Relaxed point defects in Cu3Co2 (R-3m)

Each is one defect in a periodic cell, named by the atoms that it adds and removes. Nearby atoms may have rearranged, and its site needn't be the most stable one. Unless it was free, the lattice is the bulk crystal's, which may come from another functional.

One Co vacancy (Co47Cu72, net moment 1.7 μB), relaxed in r2SCAN:
119
Lattice="7.4495 -4.301 0 -14.8989 0 0 -13.6574 9.3187 -21.0981" pbc="T T T"
Co -19.865 4.302 -18.984
Co -17.382 4.301 -18.984
Co -14.898 4.302 -18.983
Co -12.415 4.301 -18.984
Co -9.932 4.301 -18.983
Co -7.448 4.302 -18.983
Co -23.589 6.452 -18.983
Co -21.106 6.452 -18.984
Co -18.624 6.451 -18.985
Co -16.14 6.452 -18.983
Co -13.656 6.452 -18.983
Co -11.173 6.452 -18.983
Cu -18.621 3.585 -16.872
Cu -16.137 3.585 -16.874
Cu -13.655 3.586 -16.872
Cu -11.173 3.585 -16.873
Cu -8.689 3.585 -16.872
Cu -6.205 3.586 -16.87
Cu -22.345 5.736 -16.87
Cu -19.864 5.736 -16.87
Cu -17.381 5.735 -16.873
Cu -14.897 5.737 -16.873
Cu -12.413 5.737 -16.874
Cu -9.929 5.735 -16.873
Cu -17.381 2.865 -14.77
Cu -14.899 2.866 -14.764
Cu -12.421 2.866 -14.764
Cu -9.937 2.865 -14.77
Cu -7.453 2.869 -14.764
Cu -4.967 2.868 -14.764
Cu -21.109 5.017 -14.756
Cu -18.627 5.014 -14.764
Cu -16.143 5.016 -14.771
Cu -13.659 5.02 -14.77
Cu -11.177 5.016 -14.771
Cu -8.692 5.014 -14.764
Co -16.136 2.148 -12.66
Co -11.179 2.148 -12.66
Co -8.694 2.151 -12.66
Co -6.208 2.155 -12.66
Co -3.722 2.151 -12.661
Co -17.382 4.298 -12.66
Co -14.897 4.303 -12.661
Co -12.418 4.303 -12.66
Co -9.934 4.298 -12.66
Co -13.658 2.146 -12.639
Co -19.869 4.303 -12.639
Co -7.446 4.303 -12.639
Cu -9.937 1.434 -10.55
Cu -7.447 1.436 -10.55
Cu -4.969 1.437 -10.55
Cu -2.48 1.434 -10.55
Cu -16.139 3.581 -10.55
Cu -11.176 3.581 -10.55
Cu -14.892 1.429 -10.505
Cu -12.424 1.429 -10.505
Cu -18.631 3.588 -10.537
Cu -13.658 3.576 -10.537
Cu -8.684 3.588 -10.537
Cu -6.208 3.593 -10.505
Co -11.159 0.721 -8.43
Co -8.691 0.717 -8.438
Co -6.208 0.714 -8.436
Co -3.725 0.717 -8.438
Co -1.257 0.721 -8.431
Co -17.385 2.869 -8.436
Co -14.91 2.878 -8.43
Co -12.405 2.878 -8.43
Co -9.931 2.868 -8.436
Co -7.454 2.852 -8.431
Co -4.963 2.852 -8.43
Cu -12.426 0.009 -6.369
Cu 0.016 0.009 -6.371
Cu -13.655 2.137 -6.369
Cu -9.934 0.001 -6.327
Cu -7.446 -0.002 -6.327
Cu -4.966 -0.002 -6.327
Cu -2.477 0.001 -6.327
Cu -16.133 2.149 -6.335
Cu -11.177 2.149 -6.335
Cu -8.687 2.155 -6.327
Cu -6.206 2.158 -6.335
Cu -3.724 2.155 -6.327
Cu -11.18 -0.716 -4.23
Cu -8.697 -0.718 -4.226
Cu -6.21 -0.722 -4.23
Cu -3.723 -0.717 -4.226
Cu -1.24 -0.716 -4.23
Cu 1.239 -0.717 -4.246
Cu -14.9 1.432 -4.246
Cu -12.419 1.432 -4.245
Cu -9.932 1.435 -4.226
Cu -7.45 1.429 -4.227
Cu -4.97 1.429 -4.226
Cu -2.488 1.435 -4.227
Co -9.934 -1.433 -2.118
Co -7.45 -1.435 -2.124
Co -4.966 -1.435 -2.124
Co -2.482 -1.433 -2.118
Co 0.001 -1.434 -2.125
Co 2.481 -1.434 -2.124
Co -13.658 0.717 -2.131
Co -11.175 0.718 -2.124
Co -8.691 0.717 -2.116
Co -6.208 0.715 -2.118
Co -3.725 0.717 -2.116
Co -1.241 0.718 -2.125
Cu -8.691 -2.15 -0.004
Cu -6.208 -2.151 -0.007
Cu -3.724 -2.15 -0.004
Cu 1.242 -2.151 -0.004
Cu 3.724 -2.15 -0.002
Cu -1.24 -2.15 -0.002
Cu -12.416 0 -0.007
Cu -9.934 0.001 -0.002
Cu -7.45 -0.001 -0.002
Cu -4.966 -0.001 -0.002
Cu -2.482 0.001 -0.002
Cu 0.001 0 -0.006

One Cu vacancy (Co48Cu71, net moment 0.1 μB), relaxed in r2SCAN:
119
Lattice="7.4495 -4.301 0 -14.8989 0 0 -13.6574 9.3187 -21.0981" pbc="T T T"
Cu -18.624 5.017 -21.09
Cu -16.141 5.018 -21.095
Cu -13.657 5.019 -21.094
Cu -11.174 5.018 -21.095
Cu -8.691 5.017 -21.089
Cu -6.208 5.018 -21.085
Cu -22.348 7.168 -21.09
Cu -19.867 7.168 -21.09
Cu -17.383 7.168 -21.094
Cu -14.9 7.169 -21.089
Cu -12.415 7.169 -21.09
Cu -9.932 7.168 -21.094
Co -19.865 4.301 -18.965
Co -17.38 4.299 -18.976
Co -14.898 4.304 -18.976
Co -12.416 4.304 -18.976
Co -9.934 4.299 -18.976
Co -7.449 4.301 -18.964
Co -23.589 6.451 -18.977
Co -21.106 6.452 -18.965
Co -18.624 6.451 -18.977
Co -16.143 6.451 -18.976
Co -13.657 6.453 -18.977
Co -11.171 6.451 -18.976
Cu -18.622 3.586 -16.864
Cu -16.131 3.581 -16.866
Cu -13.655 3.585 -16.864
Cu -11.179 3.581 -16.866
Cu -8.688 3.586 -16.863
Cu -6.206 3.597 -16.853
Cu -22.336 5.73 -16.853
Cu -19.872 5.731 -16.855
Cu -17.387 5.731 -16.866
Cu -14.897 5.744 -16.866
Cu -12.413 5.744 -16.866
Cu -9.923 5.731 -16.866
Cu -14.882 2.832 -14.772
Cu -12.438 2.831 -14.772
Cu -17.385 2.866 -14.772
Cu -9.934 2.866 -14.772
Cu -7.431 2.9 -14.772
Cu -4.988 2.9 -14.772
Cu -18.666 5.017 -14.772
Cu -16.143 5.017 -14.772
Cu -13.66 5.016 -14.772
Cu -11.176 5.016 -14.772
Cu -8.654 5.017 -14.772
Co -16.138 2.148 -12.677
Co -13.658 2.138 -12.688
Co -11.178 2.148 -12.678
Co -8.685 2.154 -12.671
Co -6.209 2.154 -12.677
Co -3.732 2.154 -12.671
Co -19.877 4.306 -12.688
Co -17.389 4.305 -12.671
Co -14.9 4.293 -12.671
Co -12.416 4.293 -12.671
Co -9.927 4.305 -12.671
Co -7.439 4.307 -12.688
Cu -14.899 1.434 -10.561
Cu -12.415 1.434 -10.561
Cu -9.931 1.436 -10.555
Cu -7.449 1.431 -10.555
Cu -4.968 1.431 -10.555
Cu -2.485 1.435 -10.555
Cu -18.626 3.586 -10.556
Cu -16.143 3.584 -10.555
Cu -13.657 3.581 -10.556
Cu -11.172 3.584 -10.555
Cu -8.688 3.586 -10.556
Cu -6.208 3.583 -10.561
Co -13.657 0.717 -8.442
Co -11.174 0.718 -8.439
Co -8.691 0.717 -8.437
Co -6.207 0.716 -8.438
Co -3.724 0.717 -8.437
Co -1.241 0.718 -8.439
Co -17.382 2.868 -8.438
Co -14.899 2.867 -8.439
Co -12.415 2.867 -8.439
Co -9.93 2.869 -8.439
Co -7.448 2.868 -8.439
Co -4.966 2.868 -8.439
Cu -12.414 0.001 -6.329
Cu -9.93 0.002 -6.327
Cu -7.447 0.001 -6.327
Cu -4.964 0.001 -6.327
Cu -2.48 0.001 -6.327
Cu 0.003 0.002 -6.329
Cu -16.138 2.152 -6.328
Cu -13.655 2.151 -6.329
Cu -11.172 2.152 -6.328
Cu -8.689 2.152 -6.327
Cu -6.205 2.152 -6.328
Cu -3.723 2.152 -6.327
Cu -11.177 -0.718 -4.222
Cu -8.694 -0.718 -4.222
Cu -6.21 -0.718 -4.222
Cu -3.727 -0.718 -4.222
Cu -1.244 -0.718 -4.221
Cu 1.239 -0.718 -4.222
Cu -14.901 1.432 -4.222
Cu -12.419 1.432 -4.223
Cu -9.935 1.432 -4.222
Cu -7.452 1.433 -4.222
Cu -4.969 1.432 -4.222
Cu -2.485 1.432 -4.222
Co -9.933 -1.435 -2.112
Co -7.45 -1.434 -2.111
Co -4.968 -1.435 -2.112
Co -2.484 -1.434 -2.111
Co 0 -1.434 -2.109
Co 2.482 -1.434 -2.111
Co -13.659 0.716 -2.109
Co -11.176 0.716 -2.112
Co -8.692 0.717 -2.112
Co -6.209 0.717 -2.112
Co -3.725 0.716 -2.112
Co -1.242 0.716 -2.109
